Relaxed surfaces of Be3P2O8 (Fdd2)

Miller indices refer to the conventional cell with roughly a = 7.6 Å, b = 26.4 Å, c = 5.0 Å. A slab's termination, or an adsorbate's site, needn't be the most stable one. Unless it was free, the lattice is the bulk crystal's, which may come from another functional.

A (010) slab (6 Be, 16 O and 4 P atoms), relaxed in r2SCAN:
26
Lattice="4.5933 0 0 -1.7924 4.2291 0 0 0 25.455" pbc="T T F"
O 0.8 1.177 7.003
O 1.813 3.642 7.009
Be 0.701 2.674 7.353
P 0.115 0.081 7.811
O -0.617 3.165 8.154
O 4.199 0.657 9.124
Be 3.629 2.092 9.441
O 2.074 2.118 9.743
O -0.135 2.676 10.794
P 1.318 2.137 11.05
O 1.219 0.828 11.765
Be -0.933 3.568 11.94
O 2.039 3.15 12.021
O -0.258 3.15 13.434
Be 1.364 3.568 13.515
O 3.516 0.828 13.69
P 3.614 2.137 14.405
O 2.162 2.676 14.661
O -0.223 2.118 15.712
Be 1.333 2.092 16.014
O 1.902 0.657 16.331
O 1.68 3.165 17.301
P 2.411 0.081 17.644
Be 2.998 2.674 18.102
O -0.484 3.642 18.446
O 3.096 1.177 18.452
